Relaxed structures from a DFT study of the aqueous equilibrium [La(H2O)9]³⁺ + H3SiO4⁻ ⇌ [La(H3SiO4)(H2O)7]²⁺ + 2 H2O; ligand, in any protonation state: silicate

They can include metastable forms and fragments. Learned potentials proposed many of the starting structures.

A dissolved species (17 H, 1 La, 11 O and 1 Si atoms, charge +2, singlet), relaxed in B3LYP-D4 in a continuum of water:
30
pbc="F F F"
La -0.561 0.079 -0.643
O 0.105 0.845 1.535
Si 1.251 0.517 2.571
O 1.16 -1.101 2.947
O 2.787 0.677 1.939
O 1.122 1.458 3.918
O 0.074 0.286 -3.212
O -2.673 -0.482 0.849
O -2.681 1.226 -1.717
O 2.103 0.067 -0.74
O -1.625 -2.003 -1.904
O 0.018 2.639 -1.059
O 0.079 -2.161 0.632
H 0.509 -1.957 1.495
H -3.493 0.696 -1.743
H 0.967 0.609 -3.414
H -2.087 -2.664 -1.365
H -2.46 -0.857 1.718
H 2.516 -0.757 -1.04
H 0.166 2.904 -1.98
H 1.888 -1.516 3.433
H 1.772 1.345 4.628
H 3.201 1.553 1.968
H -2.221 -1.818 -2.647
H 0.799 2.95 -0.575
H 0.69 -2.756 0.17
H 2.516 0.266 0.13
H -2.563 1.555 -2.622
H -3.334 -1.081 0.469
H -0.028 -0.52 -3.743

A dissolved species (15 H, 1 La, 10 O and 1 Si atoms, charge +2, singlet), relaxed in B3LYP-D4 in a continuum of water:
27
pbc="F F F"
La 0.102 0.358 0.878
O -1.569 -0.663 -0.463
Si -1.706 -1.194 -1.947
O -1.412 0.07 -2.983
O -0.544 -2.37 -2.156
O -3.172 -1.782 -2.413
O -1.573 0.356 2.903
O 0.284 1.614 -1.435
O 1.081 -1.251 2.708
O 1.444 -1.461 -0.467
O -0.155 2.9 1.452
O 2.611 1.208 0.729
H 0.999 -0.994 3.641
H 2.956 1.668 1.512
H 0.363 3.536 0.934
H -2.393 0.863 2.786
H 2.241 -1.161 -0.929
H 1.181 1.716 -1.789
H -3.501 -2.587 -1.985
H -1.395 -0.079 -3.94
H -0.439 -2.795 -3.02
H 0.883 -1.897 -1.151
H -1.235 0.615 3.775
H -0.24 1.18 -2.147
H -0.075 3.191 2.374
H 1.993 -1.566 2.605
H 3.27 0.525 0.527

A dissolved species (13 H, 1 La, 9 O and 1 Si atoms, charge +2, singlet), relaxed in B3LYP-D4 in a continuum of water:
24
pbc="F F F"
La 0.156 0.821 -1.123
O 0.965 1.228 1.065
Si 0.921 0.51 2.476
O 1.658 -0.973 2.297
O 1.591 1.302 3.755
O -0.671 0.298 2.896
O -1.875 0.194 0.404
O 1.826 0.046 -2.969
O -1.25 -0.909 -2.494
O -1.681 2.442 -2.051
O 0.959 -1.536 -0.308
H 0.328 -2.266 -0.4
H -2.134 -1.134 -2.162
H -1.63 0.151 1.358
H 1.548 0.077 -3.899
H -2.563 2.404 -1.648
H 1.711 -1.578 3.052
H -0.899 -0.186 3.704
H 2.551 1.433 3.761
H -0.829 -1.761 -2.693
H -1.837 2.443 -3.009
H 1.246 -1.541 0.635
H 2.238 -0.825 -2.853
H -2.33 -0.639 0.207

A dissolved species (17 H, 1 La, 11 O and 1 Si atoms, charge +2, singlet), relaxed in B3LYP-D4 in a continuum of water:
30
pbc="F F F"
La -0.595 0.048 -0.524
O 0.503 0.918 1.421
Si 1.584 0.421 2.464
O 0.973 -0.952 3.179
O 3.008 -0.084 1.764
O 2.057 1.523 3.595
O 0.342 0.951 -2.843
O -2.791 0.018 0.936
O -2.674 0.41 -2.187
O 1.911 -0.853 -0.73
O -0.641 -2.095 -2.078
O -1.165 2.635 -0.565
O -0.502 -2.043 1.101
H -0.067 -2.827 0.732
H -3.4 -0.228 -2.106
H 0.737 1.837 -2.823
H 0.197 -2.578 -2.155
H -3.01 -0.825 1.365
H 2.382 -0.516 -1.507
H -1.433 3.046 -1.401
H 1.536 -1.45 3.79
H 1.38 2.098 3.981
H 3.713 0.57 1.643
H -0.944 -1.963 -2.99
H -0.51 3.237 -0.178
H 0 -1.825 1.92
H 2.467 -0.609 0.043
H -2.439 0.407 -3.128
H -3.623 0.337 0.554
H 1.005 0.39 -3.275

A dissolved species (19 H, 1 La, 12 O and 1 Si atoms, charge +2, singlet), relaxed in B3LYP-D4 in a continuum of water:
33
pbc="F F F"
La -0.236 0.442 0.549
O -0.633 -1.289 -1.478
Si 0.321 -1.608 -2.832
O 0.649 -0.226 -3.5
O 1.682 -2.376 -2.246
O -0.423 -2.779 -3.727
O -0.695 2.945 1.242
O 0.704 0.244 3.027
O -2.276 0.473 2.262
O 0.318 1.595 -1.709
O 1.861 -1.175 0.28
O -0.889 -2.023 1.339
O 2.042 1.858 0.757
O -2.565 0.878 -0.647
H -0.988 -2.055 -0.996
H 1.665 -3.342 -2.163
H -1.242 -2.544 -4.189
H -1.246 3.092 2.026
H 0.12 3.448 1.4
H 1.414 -0.409 3.127
H 1.065 1.065 3.399
H -2.015 0.637 3.182
H -2.987 1.108 2.081
H 0.475 0.925 -2.469
H 1.082 2.19 -1.71
H 1.924 -1.662 -0.574
H 2.707 -0.712 0.378
H -1.408 -2.076 2.157
H -0.13 -2.612 1.475
H 2.549 1.658 1.56
H 2.67 1.737 0.027
H -3.02 1.702 -0.412
H -2.496 0.893 -1.615

A dissolved species (19 H, 1 La, 12 O and 1 Si atoms, charge +2, singlet), relaxed in B3LYP-D4 in a continuum of water:
33
pbc="F F F"
La -0.704 -0.131 -0.197
O 1.179 0.444 1.262
Si 2.723 0.73 1.058
O 3.062 1.982 0.03
O 3.38 -0.661 0.398
O 3.466 1.091 2.484
O 1.077 1.12 -1.858
O -1.783 -2.324 -1.267
O -1.927 0.498 -2.477
O 1.249 -1.747 -0.962
O -1.126 1.042 2.357
O -3.317 -0.086 0.316
O -0.871 -2.075 1.603
O -1.138 2.506 -0.204
H 2.52 1.925 -0.783
H 4.265 -0.614 0.007
H 4.404 1.331 2.473
H 1.475 0.511 -2.5
H 0.655 1.812 -2.392
H -1.442 -3.164 -0.919
H -1.696 -2.396 -2.23
H -2.826 0.147 -2.573
H -1.469 0.247 -3.295
H 2.099 -1.494 -0.53
H 1.1 -2.676 -0.73
H -1.407 0.398 3.024
H -0.142 0.946 2.298
H -3.778 -0.933 0.205
H -3.553 0.217 1.207
H -1.771 -2.336 1.857
H -0.427 -1.858 2.438
H -1.852 2.801 -0.79
H -1.426 2.748 0.692

A dissolved species (15 H, 1 La, 10 O and 1 Si atoms, charge +2, singlet), relaxed in B3LYP-D4 in a continuum of water:
27
pbc="F F F"
La -0.894 0.069 0.156
O 1.189 0.986 0.775
Si 2.765 0.931 0.617
O 3.627 0.794 2.02
O 3.472 2.281 -0.019
O 3.088 -0.385 -0.36
O -0.108 0.846 -2.243
O -2.33 -1.689 -1.195
O 0.782 -1.803 -0.62
O -2.065 1.137 2.251
O -1.127 -1.822 1.951
O -2.581 1.848 -0.784
H 3.372 0.081 2.623
H 3.11 2.619 -0.851
H 4.008 -0.653 -0.504
H 0.663 0.372 -2.593
H -0.758 0.845 -2.964
H -2.105 -2.626 -1.082
H -2.42 -1.565 -2.154
H 0.633 -2.134 -1.519
H 1.694 -1.422 -0.618
H -2.929 1.565 2.144
H -2.138 0.608 3.061
H -0.82 -2.713 1.716
H -1.979 -1.951 2.398
H -2.652 1.94 -1.747
H -3.496 1.842 -0.459

A dissolved species (19 H, 1 La, 12 O and 1 Si atoms, charge +2, singlet), relaxed in B3LYP-D4 in a continuum of water:
33
pbc="F F F"
La -0.726 -0.193 -0.596
O 1.426 0.859 0.295
Si 2.287 0.756 1.623
O 1.417 1.101 2.996
O 3.6 1.744 1.705
O 2.715 -0.841 1.785
O -3.118 0.919 -0.351
O -1.121 0.389 1.971
O -0.799 -2.303 -2.184
O 0.588 -2.155 0.634
O -1.572 0.561 -2.995
O -2.48 -1.967 0.352
O -0.269 2.475 -0.895
O 1.524 -0.207 -2.109
H -3.238 1.452 0.452
H -1.166 -3.114 -1.797
H 3.174 -1.131 2.588
H 0.853 -2.864 0.029
H 4.162 1.823 0.919
H 0.527 2.269 -0.346
H -0.323 0.653 2.478
H -1.249 1.429 -3.285
H 1.524 0.416 -2.853
H -3.279 -1.578 0.74
H 1.895 0.291 -1.341
H -0.829 3.045 -0.346
H 1.414 2.013 3.324
H 0.05 -2.565 -2.573
H 1.418 -1.847 1.065
H -2.131 -2.565 1.032
H -1.538 -0.318 2.486
H -1.353 -0.048 -3.718
H -3.383 1.499 -1.083

A dissolved species (17 H, 1 La, 11 O and 1 Si atoms, charge +2, singlet), relaxed in B3LYP-D4 in a continuum of water:
30
pbc="F F F"
La 0.616 0.086 0.507
O -0.092 -0.55 -1.689
Si -1.455 -0.667 -2.479
O -1.384 -1.096 -4.07
O -2.413 -1.758 -1.661
O -2.187 0.825 -2.481
O 2.777 0.819 1.915
O -1.381 1.801 0.015
O 1.691 2.174 -0.689
O 2.774 -1.03 -0.547
O -1.601 -1.311 0.949
O 1.205 -1.94 2.104
O -0.322 1.016 2.828
H -1.093 -1.993 -4.289
H -3.306 -1.948 -1.987
H -3.057 0.93 -2.894
H 3.581 1.002 1.404
H 2.666 1.589 2.495
H -2.11 1.743 0.652
H -1.787 1.605 -0.86
H 2.223 2.764 -0.133
H 1.086 2.756 -1.176
H 2.589 -1.531 -1.357
H 3.261 -1.644 0.025
H -2.27 -0.857 1.484
H -2.05 -1.55 0.106
H 1.921 -1.787 2.74
H 0.468 -2.293 2.628
H -0.585 1.95 2.845
H 0.235 0.895 3.613

A dissolved species (15 H, 1 La, 10 O and 1 Si atoms, charge +2, singlet), relaxed in B3LYP-D4 in a continuum of water:
27
pbc="F F F"
La 0.908 0.341 0.109
O -1.366 0.799 0.608
Si -2.776 0.14 0.309
O -2.734 -1.391 0.957
O -3.066 -0.098 -1.311
O -4.088 0.981 0.84
O 2.329 -1.442 -1.214
O 2.342 1.779 -1.557
O -0.039 -1.983 0.928
O -0.373 -0.236 -2.112
O 1.293 2.693 1.227
O 2.398 -0.327 2.163
H 0.193 -2.769 0.411
H 2.589 -1.269 2.295
H -0.132 -1.056 -2.569
H 2.531 1.391 -2.426
H 0.862 2.861 2.08
H -3.468 -1.999 0.781
H 1.877 -2.264 -1.466
H -3.527 0.601 -1.801
H -4.051 1.373 1.725
H -1.352 -0.252 -2.023
H -1.024 -1.967 0.969
H 2.206 3.003 1.336
H 3.246 0.129 2.291
H 2.054 2.688 -1.739
H 3.166 -1.725 -0.813

A dissolved species (19 H, 1 La, 12 O and 1 Si atoms, charge +2, singlet), relaxed in B3LYP-D4 in a continuum of water:
33
pbc="F F F"
La 0.547 -0.714 0.409
O -0.014 1.343 -0.995
Si -1.3 2.23 -1.254
O -2.589 1.351 -1.841
O -1.841 2.784 0.215
O -0.961 3.463 -2.289
O 2.176 1.466 0.451
O -0.984 0.824 1.954
O 0.436 -3.207 -0.517
O 3.001 -1.701 0.216
O -1.841 -1.102 -0.68
O 1.318 -0.577 -2.216
O 1.705 -0.539 2.779
O -0.777 -2.252 2.098
H -2.661 1.232 -2.801
H -2.718 3.19 0.279
H -1.668 4.079 -2.532
H 3.008 1.367 -0.036
H 1.52 1.804 -0.205
H -1.336 1.61 1.476
H -0.505 1.174 2.72
H 1.254 -3.519 -0.935
H -0.258 -3.349 -1.18
H 3.623 -1.371 0.883
H 3.429 -1.53 -0.637
H -2.254 -0.327 -1.12
H -2.516 -1.458 -0.082
H 0.812 -1.159 -2.804
H 0.809 0.269 -2.177
H 1.161 -0.79 3.542
H 2.074 0.33 3.002
H -1.117 -3.084 1.733
H -1.532 -1.838 2.544

A dissolved species (19 H, 1 La, 12 O and 1 Si atoms, charge +2, singlet), relaxed in B3LYP-D4 in a continuum of water:
33
pbc="F F F"
La -0.843 -0.113 -0.237
O 1.283 -1.013 0.656
Si 2.681 -0.33 0.931
O 3.065 0.557 -0.428
O 3.992 -1.292 1.179
O 2.468 0.685 2.23
O -0.361 1.094 2.124
O -2.133 -1.462 1.656
O 0.671 2.117 -0.484
O -2.732 -1.345 -1.636
O 0.942 -0.358 -2.249
O -0.269 -2.773 -0.494
O -2.964 1.318 0.498
O -1.651 1.432 -2.259
H 0.578 -2.464 -0.09
H 3.96 0.907 -0.547
H 4.052 -1.785 2.011
H 3.199 1.246 2.53
H -0.795 0.633 2.858
H 0.6 1.043 2.32
H -2.146 -2.424 1.529
H -3.062 -1.211 1.783
H 0.64 2.703 0.288
H 1.609 1.848 -0.566
H -2.969 -2.231 -1.319
H -3.575 -0.873 -1.723
H 0.778 0.27 -2.97
H 1.802 -0.089 -1.87
H -0.047 -3.04 -1.398
H -2.858 1.809 1.328
H -3.21 1.986 -0.162
H -1.703 1.011 -3.132
H -1.001 2.146 -2.361

A dissolved species (13 H, 1 La, 9 O and 1 Si atoms, charge +2, singlet), relaxed in B3LYP-D4 in a continuum of water:
24
pbc="F F F"
La 0.353 0.782 -1.113
O -1.827 -2.011 1.025
Si -0.368 -2.506 0.395
O -0.021 -1.524 -0.798
O -0.433 -4.116 0.058
O 0.823 -2.361 1.542
O 2.853 1.024 -1.812
O 1.558 0.276 1.15
O -1.447 2.046 -2.527
O -1.767 0.69 0.425
O 0.443 3.033 0.247
H -2.207 -2.475 1.785
H -1.138 -4.433 -0.527
H 0.764 -2.854 2.373
H 3.518 0.895 -1.116
H 3.173 0.512 -2.572
H 1.401 -0.642 1.471
H 1.364 0.858 1.901
H -2.31 2.225 -2.121
H -1.219 2.85 -3.021
H -1.947 -0.214 0.772
H -1.792 1.282 1.193
H -0.251 3.684 0.053
H 0.477 2.978 1.215

A dissolved species with 12 outer waters (41 H, 1 La, 23 O and 1 Si atoms, charge +2, singlet), relaxed in B3LYP-D4 in a continuum of water:
66
pbc="F F F"
La -0.889 -0.002 -0.41
O 0.384 0.786 1.529
Si 1.514 0.185 2.486
O 0.98 -1.229 3.128
O 2.889 -0.183 1.608
O 1.936 1.183 3.725
O 0.399 1.196 -2.453
O -2.948 0.16 1.1
O -2.961 0.347 -2.16
O 1.575 -1.145 -0.643
O -1.105 -2.168 -1.886
O -1.388 2.579 -0.523
O -0.834 -2.11 1.274
H -0.375 -2.846 0.81
H -3.544 -0.426 -2.211
H 0.75 2.077 -2.25
H -0.553 -2.885 -1.511
H -3.285 -0.66 1.527
H 1.947 -1.009 -1.542
H -2.31 2.84 -0.729
H 1.613 -1.905 3.497
H 2.184 2.101 3.473
H 3.435 0.61 1.351
H -0.806 -2.07 -2.82
H -1.116 3.037 0.303
H -0.235 -1.877 2.026
H 2.218 -0.791 0.011
H -2.557 0.444 -3.059
H -3.653 0.85 1.164
H 1.155 0.656 -2.789
O -3.389 -2.321 2.218
H -2.464 -2.431 1.889
H -3.924 -2.925 1.682
O -1.457 0.707 -4.386
H -1.627 1.359 -5.082
H -0.756 1.088 -3.803
O 2.453 3.662 2.57
H 1.511 3.753 2.279
H 2.684 4.487 3.022
O 2.109 -0.727 -3.3
H 2.904 -0.661 -3.849
H 1.418 -1.178 -3.844
O 2.725 -3.062 4.009
H 3.331 -3.03 3.226
H 2.348 -3.955 4.007
O -0.175 -1.702 -4.442
H -0.319 -2.306 -5.186
H -0.679 -0.878 -4.645
O 4.261 -2.549 1.802
H 3.796 -1.687 1.67
H 4.035 -3.078 1.022
O -4.026 2.729 -1.357
H -3.787 1.863 -1.77
H -4.405 3.278 -2.059
O 4.168 2.124 1.035
H 3.603 2.783 1.503
H 4.116 2.365 0.097
O 0.682 -3.686 -0.381
H 1.262 -2.891 -0.461
H 1.254 -4.466 -0.351
O -0.161 3.336 1.812
H -0.74 3.463 2.578
H 0.023 2.343 1.774
O -4.801 2.16 1.191
H -5.716 1.847 1.247
H -4.678 2.441 0.253

A dissolved species with 12 outer waters (41 H, 1 La, 23 O and 1 Si atoms, charge +2, singlet), relaxed in B3LYP-D4 in a continuum of water:
66
pbc="F F F"
La -0.74 0.29 -0.399
O 0.109 1.224 1.717
Si 1.158 0.764 2.823
O 0.726 -0.719 3.396
O 2.684 0.59 2.175
O 1.261 1.774 4.126
O 0.386 1.787 -2.222
O -2.944 -0.336 0.859
O -2.718 0.405 -2.276
O 1.875 -0.047 -0.415
O -0.414 -1.656 -2.077
O -2.028 2.662 -0.354
O -0.138 -1.899 1.047
H 0.641 -2.399 0.7
H -3.611 0.398 -1.859
H -0.258 2.207 -2.828
H 0.475 -2.004 -2.321
H -2.976 -1.305 1.034
H 2.341 0.197 -1.238
H -1.975 3.007 -1.271
H 1.404 -1.296 3.838
H 1.344 2.725 3.958
H 3.374 1.277 2.378
H -0.982 -1.721 -2.873
H -1.459 3.246 0.211
H 0.125 -1.608 1.952
H 2.374 0.304 0.35
H -2.707 -0.317 -2.941
H -3.76 -0.12 0.353
H 1.056 1.309 -2.753
O 2.493 0.164 -3.117
H 3.328 0.375 -3.561
H 2.461 -0.818 -3.048
O 2.143 -3.181 0.149
H 2.801 -2.754 0.756
H 2.185 -4.129 0.347
O 2.643 -2.33 4.406
H 2.332 -3.239 4.533
H 3.165 -2.346 3.569
O -2.597 -3.039 1.327
H -1.649 -2.791 1.199
H -2.826 -3.576 0.553
O -1.958 2.852 -3.155
H -2.385 1.97 -3.025
H -2.44 3.298 -3.866
O 4.517 2.46 2.75
H 5.197 2.56 2.065
H 5.011 2.242 3.557
O 3.772 -1.906 1.928
H 4.727 -1.862 1.771
H 3.459 -0.968 1.977
O -0.308 3.821 1.371
H -0.111 2.862 1.586
H -0.742 4.18 2.159
O -4.999 0.531 -0.762
H -5.068 1.468 -0.442
H -5.902 0.205 -0.888
O 2.155 -2.516 -2.509
H 2.272 -2.801 -1.567
H 2.33 -3.299 -3.052
O -2.308 -1.632 -4.108
H -2.905 -2.393 -4.185
H -2.109 -1.366 -5.02
O -4.708 3.068 0.115
H -4.874 3.173 1.064
H -3.726 2.977 0.032

A dissolved species with 12 outer waters (43 H, 1 La, 24 O and 1 Si atoms, charge +2, singlet), relaxed in B3LYP-D4 in a continuum of water:
69
pbc="F F F"
La -0.016 -0.614 -0.429
O 2.292 0.39 0.194
Si 3.342 0.213 1.371
O 2.71 0.429 2.877
O 4.651 1.217 1.297
O 3.818 -1.385 1.349
O -2.22 0.682 0.349
O 0.062 -0.214 2.213
O -0.334 -2.701 -2.145
O 1.538 -2.67 0.494
O -1.198 0.278 -2.666
O -1.821 -2.368 0.361
O 0.499 2.064 -0.643
O 2.067 -0.767 -2.169
H -2.008 1.627 0.56
H -1.011 -3.304 -1.799
H 4.377 -1.71 2.07
H 1.85 -3.132 -0.316
H 5.065 1.357 0.433
H 1.343 1.798 -0.201
H 0.978 -0.097 2.55
H -0.82 1.146 -2.942
H 1.993 -0.256 -3.015
H -2.457 -1.985 1.003
H 2.539 -0.215 -1.504
H -0.057 2.571 -0.004
H 2.522 1.354 3.198
H 0.508 -3.212 -2.167
H 2.365 -2.319 0.902
H -1.39 -3.106 0.848
H -0.348 -0.925 2.774
H -1.043 -0.315 -3.437
H -2.878 0.705 -0.388
O -3.786 0.653 -1.9
H -4.297 -0.166 -1.992
H -2.918 0.468 -2.335
O 1.994 2.837 3.808
H 1.019 2.703 3.724
H 2.202 3.579 3.22
O 0.246 2.542 -3.264
H -0.095 3.419 -3.495
H 0.431 2.552 -2.29
O -2.887 5.452 0.828
H -3.804 5.262 0.577
H -2.574 6.075 0.153
O -1.353 3.168 1.007
H -1.895 3.989 0.944
H -1.179 2.994 1.961
O -0.476 -1.513 -4.617
H -0.463 -2.144 -3.861
H -1.104 -1.869 -5.263
O -0.643 2.164 3.433
H -0.503 1.268 3.036
H -1.251 2.038 4.177
O -3.321 -0.934 2.231
H -4.289 -0.914 2.214
H -3.015 -0.201 1.64
O 1.595 0.454 -4.56
H 0.877 -0.184 -4.751
H 1.135 1.257 -4.233
O 2.27 -3.441 -2.037
H 2.437 -2.488 -2.241
H 2.919 -3.967 -2.526
O -0.287 -4.062 1.91
H -0.172 -5.024 1.905
H 0.503 -3.677 1.453
O -1.213 -2.104 3.673
H -0.951 -2.9 3.162
H -2.07 -1.823 3.29

A dissolved species with 12 outer waters (43 H, 1 La, 24 O and 1 Si atoms, charge +2, singlet), relaxed in B3LYP-D4 in a continuum of water:
69
pbc="F F F"
La 0.316 -0.5 -0.451
O 2.557 0.667 0.195
Si 3.559 0.615 1.427
O 2.86 0.975 2.874
O 4.863 1.622 1.307
O 4.049 -0.969 1.571
O -1.979 0.653 0.237
O 0.386 -0.101 2.135
O 0.12 -2.519 -2.223
O 1.899 -2.412 0.521
O -0.808 0.416 -2.723
O -1.182 -2.39 0.738
O 0.662 2.25 -0.55
O 2.47 -0.525 -2.126
H -1.822 1.571 0.569
H -0.607 -3.154 -2.005
H 4.598 -1.225 2.327
H 2.277 -2.875 -0.258
H 5.323 1.664 0.456
H 1.522 1.982 -0.135
H 1.189 0.286 2.544
H -0.445 1.303 -2.955
H 2.406 0.005 -2.959
H -1.902 -2.008 1.306
H 2.866 0.045 -1.422
H 0.095 2.669 0.136
H 2.535 1.9 3.052
H 0.962 -3.024 -2.193
H 2.679 -2.016 0.969
H -0.61 -2.896 1.335
H -0.311 -0.083 2.827
H -0.592 -0.15 -3.5
H -2.59 0.737 -0.537
O -5.731 -1.644 1.879
H -6.294 -0.913 1.577
H -5.887 -2.352 1.234
O -3.422 0.779 -2.081
H -3.949 -0.017 -2.245
H -2.538 0.597 -2.485
O 1.771 3.361 3.365
H 2.144 3.817 4.134
H 0.841 3.146 3.615
O 2.769 -3.197 -1.987
H 2.893 -2.235 -2.179
H 3.481 -3.677 -2.434
O 2.045 0.779 -4.493
H 1.368 0.112 -4.727
H 1.537 1.544 -4.147
O -3.059 -0.997 2.085
H -4.019 -1.199 1.987
H -2.834 -0.303 1.416
O -1.274 3.112 1.194
H -1.801 3.907 1.022
H -1.172 3.05 2.177
O -0.878 2.72 3.852
H -1.171 1.789 4.009
H -1.369 3.266 4.484
O -1.6 0.092 4.049
H -1.523 -0.459 4.842
H -2.278 -0.339 3.467
O 0.554 2.761 -3.171
H 0.155 3.608 -3.418
H 0.656 2.767 -2.185
O 0.111 -1.307 -4.66
H 0.113 -1.922 -3.886
H -0.471 -1.703 -5.326
O -1.913 -4.08 -1.298
H -1.818 -3.522 -0.49
H -2.783 -3.858 -1.663
